Relaxed structures: I4/mmm Sr2ZnN2(001) on Fd-3m Ge(100)

1 cell of Sr2ZnN2(001) on 1 of Ge(100), with [100] along [011]; the film is strained by +4.2% and +4.2% in the plane and −1.4% along its normal. The learned potential PET-MAD placed the film on the substrate, for up to three pairs of terminations. DFT then relaxed up to 6 Å on each side of the interface, with the rest of the substrate held and the rest of the film rigid, and the same atoms of each slab alone.

The interface (16 Ge, 2 H, 8 N, 8 Sr and 4 Zn atoms), relaxed in r2SCAN+rVV10:
38
Lattice="4.0008 0 0 0 4.0008 0 0 0 60.48" pbc="T T F"
H 1.194 2.016 6.936
H 2.812 2.007 6.941
Ge 0.005 2.009 7.88
Ge 0.003 0.008 9.258
Ge 2.004 0.005 10.667
Ge 2.001 2.005 12.088
Ge 0 2 13.505
Ge 0 0 14.919
Ge 2 0 16.334
Ge 2 2 17.748
Ge 0 2 19.163
Ge 0 0 20.577
Ge 2 0 21.991
Ge 2 2 23.406
Ge 0.002 1.997 24.832
Ge 3.989 3.997 26.257
Ge 1.996 3.994 27.701
Ge 2.796 1.993 29.004
Sr 0.525 3.992 30.512
N 2.102 1.995 30.868
Zn 2.545 1.974 32.624
N 2.685 1.958 34.424
Sr 0.617 3.963 34.601
Sr 2.635 1.96 36.897
N 0.635 3.962 37.073
Zn 0.636 3.961 38.897
N 0.636 3.962 40.722
Sr 2.636 1.96 40.898
Sr 0.635 3.961 43.198
N 2.636 1.961 43.374
Zn 2.636 1.96 45.198
N 2.636 1.961 47.023
Sr 0.635 3.96 47.199
Sr 2.634 1.96 49.49
N 0.637 3.962 49.661
Zn 0.64 3.963 51.482
N 0.639 3.964 53.304
Sr 2.642 1.964 53.541

The strained slab of I4/mmm Sr2ZnN2(001) alone (8 N, 8 Sr and 4 Zn atoms), relaxed in r2SCAN+rVV10:
20
Lattice="4.0008 0 0 0 4.0008 0 0 0 36" pbc="T T F"
Sr 0.548 3.969 6.55
N 2.391 1.974 6.742
Zn 2.554 1.963 8.557
N 2.659 1.954 10.373
Sr 0.616 3.956 10.553
Sr 2.633 1.953 12.846
N 0.633 3.954 13.022
Zn 0.633 3.954 14.846
N 0.633 3.954 16.671
Sr 2.633 1.953 16.847
Sr 0.632 3.954 19.147
N 2.633 1.954 19.323
Zn 2.634 1.953 21.147
N 2.634 1.954 22.972
Sr 0.633 3.953 23.148
Sr 2.631 1.953 25.439
N 0.635 3.955 25.61
Zn 0.637 3.956 27.431
N 0.637 3.957 29.253
Sr 2.64 1.956 29.49
